Relaxed structures from a DFT study of S substituting for Al at the Σ5 (310)[001] symmetric tilt grain boundary in CsCl-type NiAl

They can include metastable forms and reference structures, such as a clean host or a free molecule. Learned potentials proposed many of the starting structures, and made any amorphous part.

A slab (Al83Ni84S, net moment 1.7 μB), relaxed in r2SCAN with the first 24 atoms held:
168
Lattice="8.5913 0 0 0 9.056 0 0 0 38.56" pbc="T T F"
Al 1.433 8.987 15.665
Al 4.297 8.987 15.665
Al 7.16 8.987 15.665
Al 1.433 2.622 16.239
Al 4.297 2.622 16.239
Al 7.16 2.622 16.239
Ni 0.001 7.125 16.329
Ni 2.865 7.125 16.329
Ni 5.728 7.125 16.329
Ni 0.001 0.925 17.533
Ni 2.865 0.925 17.533
Ni 5.728 0.925 17.533
Al 1.433 5.325 17.505
Al 4.297 5.325 17.505
Al 7.16 5.325 17.505
Ni 0.001 7.131 18.692
Ni 2.865 7.131 18.692
Ni 5.728 7.131 18.692
Al 1.433 2.632 18.786
Al 4.297 2.632 18.786
Al 7.16 2.632 18.786
Al 1.433 8.985 19.389
Al 4.297 8.985 19.389
Al 7.16 8.985 19.389
Al 4.387 8.861 6.526
Al 7.075 8.862 6.528
Ni 2.879 4.565 6.631
Ni 8.581 4.564 6.633
S 1.431 8.746 6.561
Ni 5.73 4.541 6.66
Al 4.285 2.697 7.247
Al 7.175 2.696 7.247
Al 1.434 2.784 7.275
Ni 5.73 7.123 7.399
Ni 0.033 7.218 7.403
Ni 2.835 7.22 7.403
Ni 0.072 0.822 8.047
Ni 2.798 0.821 8.044
Ni 5.729 0.89 8.22
Al 1.435 5.378 8.324
Al 4.281 5.389 8.322
Al 7.178 5.389 8.323
Ni 0.007 3.514 9.211
Ni 2.861 3.514 9.211
Ni 5.729 3.499 9.185
Al 1.434 8.069 9.227
Al 4.308 8.072 9.179
Al 7.151 8.072 9.18
Al 1.434 1.696 10.019
Al 4.271 1.697 10.012
Al 7.187 1.697 10.012
Ni 0.004 6.286 10.148
Ni 2.863 6.286 10.147
Ni 5.729 6.265 10.143
Al 1.434 4.436 10.987
Al 4.3 4.436 10.979
Al 7.159 4.436 10.979
Ni 2.871 8.959 10.994
Ni 5.729 8.976 10.995
Ni 8.588 8.959 10.994
Ni 0 2.603 11.845
Ni 2.868 2.602 11.844
Ni 5.729 2.602 11.838
Al 1.434 7.18 11.949
Al 4.306 7.18 11.934
Al 7.152 7.18 11.934
Al 1.433 0.809 12.777
Al 4.295 0.809 12.779
Al 7.163 0.809 12.779
Ni 5.729 5.349 12.797
Ni 0 5.357 12.787
Ni 2.866 5.358 12.787
Al 1.434 3.541 13.663
Al 4.295 3.541 13.662
Al 7.163 3.541 13.662
Ni 0.001 8.095 13.777
Ni 2.867 8.095 13.777
Ni 5.729 8.102 13.775
Ni 0.001 1.694 14.534
Ni 2.866 1.693 14.534
Ni 5.729 1.696 14.534
Al 1.433 6.257 14.605
Al 4.297 6.258 14.602
Al 7.16 6.258 14.603
Ni 0.002 4.487 15.508
Ni 2.865 4.487 15.509
Ni 5.729 4.484 15.498
Ni 0.002 4.507 19.498
Ni 2.866 4.507 19.498
Ni 5.729 4.506 19.501
Al 1.433 6.271 20.427
Al 4.297 6.27 20.428
Al 7.161 6.271 20.427
Ni 0.001 1.699 20.488
Ni 2.865 1.699 20.488
Ni 5.729 1.698 20.487
Al 1.434 3.563 21.346
Al 4.297 3.563 21.346
Al 7.161 3.563 21.346
Ni 0.002 8.091 21.275
Ni 2.865 8.091 21.276
Ni 5.729 8.09 21.274
Ni 0.002 5.371 22.235
Ni 2.866 5.371 22.235
Ni 5.73 5.371 22.235
Al 1.433 0.815 22.254
Al 4.298 0.814 22.254
Al 7.161 0.814 22.254
Ni 0.002 2.645 23.15
Ni 2.866 2.645 23.15
Ni 5.73 2.644 23.148
Al 1.434 7.181 23.131
Al 4.298 7.181 23.131
Al 7.162 7.181 23.131
Al 1.434 4.464 24.049
Al 4.298 4.464 24.049
Al 7.162 4.464 24.049
Ni 0.003 8.975 24.059
Ni 2.867 8.975 24.059
Ni 5.73 8.975 24.06
Al 1.435 1.743 24.946
Al 4.299 1.743 24.946
Al 7.162 1.743 24.946
Ni 0.003 6.265 24.962
Ni 2.867 6.265 24.962
Ni 5.731 6.265 24.962
Ni 0.003 3.557 25.851
Ni 2.867 3.556 25.851
Ni 5.731 3.557 25.852
Al 1.435 8.072 25.862
Al 4.299 8.072 25.862
Al 7.163 8.072 25.862
Ni 0.004 0.86 26.747
Ni 2.867 0.86 26.746
Ni 5.731 0.86 26.747
Al 1.435 5.348 26.796
Al 4.299 5.348 26.796
Al 7.163 5.348 26.796
Al 1.436 2.678 27.667
Al 4.3 2.678 27.667
Al 7.163 2.678 27.667
Ni 0.004 7.143 27.662
Ni 2.868 7.144 27.662
Ni 5.731 7.144 27.661
Al 1.436 8.983 28.52
Al 4.3 8.983 28.52
Al 7.163 8.983 28.52
Ni 0.004 4.467 28.676
Ni 2.868 4.467 28.676
Ni 5.732 4.467 28.677
Ni 0.004 1.725 29.399
Ni 2.867 1.725 29.399
Ni 5.731 1.724 29.399
Al 1.436 6.289 29.57
Al 4.3 6.289 29.569
Al 7.163 6.289 29.569
Ni 0.004 8.129 30.23
Ni 2.868 8.129 30.23
Ni 5.731 8.129 30.23
Al 1.436 3.507 30.442
Al 4.3 3.507 30.442
Al 7.163 3.507 30.442
Al 1.436 0.707 31.292
Al 4.3 0.707 31.292
Al 7.164 0.707 31.292
Ni 0.004 2.458 32.03
Ni 2.868 2.458 32.03
Ni 5.732 2.458 32.029
